Relaxed crystal structures

Cs2Al2As2O7 (Imm2), relaxed in r2SCAN:
{"group": "Imm2", "cell": {"a": 5.485, "b": 10.058, "c": 8.89}, "sites": [["Cs", "2a", 0, 0, 0], ["Cs", "2b", 0, 0.5, 0.1466], ["Al", "4d", 0, 0.1619, 0.4062], ["As", "4d", 0, 0.2984, 0.727], ["O", "2a", 0, 0, 0.3428], ["O", "4d", 0, 0.1607, 0.605], ["O", "8e", 0.2432, 0.2466, 0.8439]]}

CsHgAlF6 (Imma), relaxed in r2SCAN:
{"group": "Imma", "cell": {"a": 7.698, "b": 7.277, "c": 10.289}, "sites": [["Cs", "4e", 0, 0.25, 0.6497], ["Hg", "4c", 0.25, 0.25, 0.25], ["Al", "4a", 0, 0, 0], ["F", "4e", 0, 0.25, 1.0125], ["F", "4e", 0, 0.25, 0.3552], ["F", "16j", 0.165, -0.0095, 0.1237]]}

Cs2Al2Sb2O7 (P-3m1), relaxed in r2SCAN:
{"group": "P-3m1", "cell": {"a": 5.782, "c": 8.433}, "sites": [["Cs", "2d", "1/3", "2/3", 0.5961], ["Sb", "2d", "1/3", "2/3", 0.117], ["Al", "2c", 0, 0, 0.2945], ["O", "1b", 0, 0, 0.5], ["O", "6i", 0.169, 0.338, 0.238]]}

Cs2LuAlO4 (I-4), relaxed in r2SCAN:
{"group": "I-4", "cell": {"a": 6.064, "c": 8.602}, "sites": [["Cs", "2b", 0, 0, 0.5], ["Cs", "2d", 0, 0.5, 0.75], ["Al", "2a", 0, 0, 0], ["Lu", "2c", 0, 0.5, 0.25], ["O", "8g", 0.0791, 0.2282, 0.116]]}

CsHg2AlF6 (Pmmm), relaxed in r2SCAN:
{"group": "Pmmm", "cell": {"a": 6.825, "b": 6.579, "c": 3.746}, "sites": [["Cs", "1d", 0.5, 0, 0.5], ["Hg", "2l", 0.184, 0.5, 0.5], ["Al", "1a", 0, 0, 0], ["F", "1c", 0, 0, 0.5], ["F", "1h", 0.5, 0.5, 0.5], ["F", "4y", 0.1906, 0.1905, 0]]}

CsHg2AlF6 (P42/mmc), relaxed in r2SCAN:
{"group": "P4_2/mmc", "cell": {"a": 6.76, "c": 7.423}, "sites": [["Cs", "2d", 0, 0.5, 0.5], ["Hg", "4m", 0.1851, 0.5, 0], ["Al", "2e", 0, 0, 0.25], ["F", "2a", 0, 0, 0], ["F", "2b", 0.5, 0.5, 0], ["F", "8n", 0.1895, 0.1895, 0.25]]}

CsHg2AlF6 (Imma), relaxed in r2SCAN:
{"group": "Imma", "cell": {"a": 8.957, "b": 7.491, "c": 10.123}, "sites": [["Cs", "4d", 0.25, 0.25, 0.75], ["Hg", "8i", 0.1775, 0.25, 0.3571], ["Al", "4a", 0, 0, 0], ["F", "4e", 0, 0.25, -0.0022], ["F", "4e", 0, 0.25, 0.5072], ["F", "8f", 0.2042, 0, 0], ["F", "8h", 0, 1.0004, 0.1752]]}

Cs2BiAlO4 (Pmn21), relaxed in r2SCAN:
{"group": "Pmn2_1", "cell": {"a": 6.025, "b": 7.179, "c": 7.705}, "sites": [["Cs", "2a", 0, 0.104, 0], ["Cs", "2a", 0, 0.6475, 0.2489], ["Bi", "2a", 0, 0.6879, 0.7256], ["Al", "2a", 0, 0.2255, 0.5292], ["O", "2a", 0, 0.3756, 0.7131], ["O", "2a", 0, 0.9937, 0.5974], ["O", "4b", 0.2425, 0.2822, 0.4045]]}

Cs2LuAlO4 (P21), relaxed in r2SCAN:
{"group": "P2_1", "cell": {"a": 6.093, "b": 8.489, "c": 6.148, "beta": 90}, "sites": [["Cs", "2a", 0.1874, 0, 0.2582], ["Cs", "2a", 0.3007, 0.7596, 0.7622], ["Lu", "2a", 0.2892, 0.2535, 0.734], ["Al", "2a", 0.2125, 0.5053, 0.2324], ["O", "2a", 0.0584, 0.0792, 0.7909], ["O", "2a", 0.2186, 0.3607, 0.4399], ["O", "2a", 0.2879, 0.4195, 0.98], ["O", "2a", 0.398, 0.6605, 0.2901]]}
